Relaxed structures from a DFT study of the recoil ejection of Br from the surface of Si(100)-(2×1), with one H on each dimer atom, then modified (H replaced by Br: 3.4 per nm²)

They can include metastable forms, forms that only their symmetry keeps from distorting, and reference structures, such as a clean host or a free molecule. Many lattices were held, and may come from another functional. Learned potentials proposed many of the starting structures, and made any amorphous part.

A slab (4 Br, 20 H and 56 Si atoms), relaxed in r2SCAN with the first 32 atoms held:
80
Lattice="10.8715 0 0 0 10.8715 0 0 0 25" pbc="T T F"
H 0.806 0.806 2.006
H 6.239 0.804 2
H 1.912 1.912 2.006
H 7.35 1.914 2
H 3.524 3.524 2.006
H 8.957 3.522 2
H 4.63 4.63 2.006
H 10.068 4.632 2
H 0.804 6.239 2
H 6.242 6.242 2.006
H 7.348 7.348 2.006
H 1.914 7.35 2
H 3.522 8.957 2
H 8.959 8.959 2.006
H 4.632 10.068 2
H 10.066 10.066 2.006
Si 0 0 2.928
Si 5.436 0 2.928
Si 2.718 2.718 2.928
Si 8.154 2.718 2.928
Si 0 5.436 2.928
Si 5.436 5.436 2.928
Si 2.718 8.154 2.928
Si 8.154 8.154 2.928
Si 4.077 1.359 4.287
Si 9.513 1.359 4.287
Si 1.359 4.077 4.287
Si 6.795 4.077 4.287
Si 4.077 6.795 4.287
Si 9.513 6.795 4.287
Si 1.359 9.513 4.287
Si 6.795 9.513 4.287
Si 8.131 0.022 5.642
Si 5.46 2.694 5.644
Si 10.847 2.742 5.644
Si 8.176 5.414 5.642
Si 2.696 5.458 5.642
Si 0.024 8.13 5.644
Si 5.411 8.178 5.644
Si 2.74 10.849 5.642
Si 1.359 1.36 6.917
Si 4.077 4.077 6.917
Si 6.794 6.795 6.917
Si 9.513 9.513 6.917
Si 6.797 1.357 7.083
Si 9.511 4.079 7.083
Si 1.361 6.793 7.083
Si 4.075 9.515 7.083
Si 0 0.001 8.233
Si 2.718 2.719 8.233
Si 5.436 5.436 8.233
Si 8.153 8.154 8.233
Si 5.436 0 8.482
Si 8.154 2.718 8.482
Si 0 5.436 8.482
Si 2.718 8.154 8.482
Si 9.595 1.295 9.723
Si 4.012 1.442 9.722
Si 1.424 3.995 9.723
Si 6.712 4.142 9.723
Si 4.159 6.731 9.723
Si 9.448 6.878 9.722
Si 6.86 9.431 9.723
Si 1.277 9.578 9.723
Si 2.21 0.509 10.914
Si 3.226 4.928 10.914
Si 7.646 5.945 10.914
Si 8.662 10.364 10.914
Si 0.503 2.215 10.964
Si 4.932 3.222 10.963
Si 5.939 7.651 10.964
Si 10.368 8.658 10.963
H 0.143 2.576 12.363
H 5.293 2.86 12.361
H 5.579 8.011 12.363
H 10.729 8.296 12.361
Br 8.049 0.105 12.984
Br 8.261 5.332 12.983
Br 2.614 5.541 12.984
Br 2.825 10.768 12.983
